Relaxed crystal structures

SiTeS (P21/c), relaxed in r2SCAN+D4:
{"group": "P2_1/c", "cell": {"a": 7.507, "b": 7.721, "c": 6.687, "beta": 113.77}, "sites": [["Si", "4e", 0.1289, 0.1247, 0.1325], ["Te", "4e", 0.2829, 0.1161, 0.544], ["S", "4e", 0.1832, 0.621, 0.5181]]}

PtSeS (P212121), relaxed in r2SCAN+D4:
{"group": "P2_12_12_1", "cell": {"a": 5.573, "b": 5.689, "c": 8.221}, "sites": [["Pt", "4a", 0.0377, 0.9918, 0], ["S", "4a", 0.0785, 0.1185, 0.4232], ["Se", "4a", 0.8576, 0.8837, 0.5904]]}

PoSeS (Cm), relaxed in r2SCAN+D4:
{"group": "Cm", "cell": {"a": 8.254, "b": 3.986, "c": 5.203, "beta": 92.4}, "sites": [["Po", "2a", 0, 0, 0], ["Se", "2a", 0.3925, 0, 0.3562], ["S", "2a", 0.5961, 0, 0.66]]}

AuTeS (P-1), relaxed in r2SCAN+D4:
{"group": "P-1", "cell": {"a": 6.775, "b": 7.555, "c": 4.213, "alpha": 62.18, "beta": 73.96, "gamma": 51.45}, "sites": [["Au", "1a", 0, 0, 0], ["Au", "1c", 0, 0.5, 0], ["Te", "2i", 0.3267, 0.01, 0.2899], ["S", "2i", 0.7688, 0.4242, 0.8183]]}

AgAuS (P21/m), relaxed in r2SCAN+D4:
{"group": "P2_1/m", "cell": {"a": 5.757, "b": 5.946, "c": 4.118, "beta": 109.59}, "sites": [["Au", "2a", 0, 0, 0], ["Ag", "2b", 0.5, 0, 0], ["S", "2e", 0.3038, 0.25, 0.3262]]}

GeAsS (P3m1), relaxed in r2SCAN+D4:
{"group": "P3m1", "cell": {"a": 3.65, "c": 11.638}, "sites": [["As", "1a", 0, 0, 0], ["As", "1b", "1/3", "2/3", 0.1144], ["Ge", "1c", "2/3", "1/3", 0.2952], ["S", "1a", 0, 0, 0.4002], ["Ge", "1b", "1/3", "2/3", 0.6376], ["S", "1c", "2/3", "1/3", 0.747]]}

GeAsS (P-3m1), relaxed in r2SCAN+D4:
{"group": "P-3m1", "cell": {"a": 3.682, "c": 10.973}, "sites": [["As", "2d", "1/3", "2/3", 0.0599], ["Ge", "2c", 0, 0, 0.2507], ["S", "2d", "2/3", "1/3", 0.3596]]}

GeAsS (P-3m1), relaxed in r2SCAN+D4:
{"group": "P-3m1", "cell": {"a": 3.599, "c": 12.336}, "sites": [["As", "2d", "1/3", "2/3", 0.0551], ["S", "2c", 0, 0, 0.3196], ["Ge", "2d", "2/3", "1/3", 0.4194]]}

AsTeS (Pba2), relaxed in r2SCAN+D4:
{"group": "Pba2", "cell": {"a": 14.917, "b": 5.858, "c": 4.329}, "sites": [["As", "4c", 0.19, -0.0083, 0.343], ["S", "4c", 0.1976, 0.3188, 0.0662], ["Te", "4c", 0.0543, 0.8149, 0.0201]]}

AsSeS (P21/c), relaxed in r2SCAN+D4:
{"group": "P2_1/c", "cell": {"a": 4.107, "b": 13.9, "c": 5.866, "beta": 115.79}, "sites": [["As", "4e", 0.3181, 0.1698, 0.8997], ["S", "4e", 1.0365, 0.1958, 0.4775], ["Se", "4e", 0.8821, 0.0379, 0.7983]]}

AsTeS (P21/c), relaxed in r2SCAN+D4:
{"group": "P2_1/c", "cell": {"a": 4.224, "b": 14.528, "c": 5.992, "beta": 114.83}, "sites": [["As", "4e", 0.3823, 0.1738, 0.8824], ["S", "4e", 0.0975, 0.2031, 0.4745], ["Te", "4e", 0.9273, 0.0336, 0.767]]}
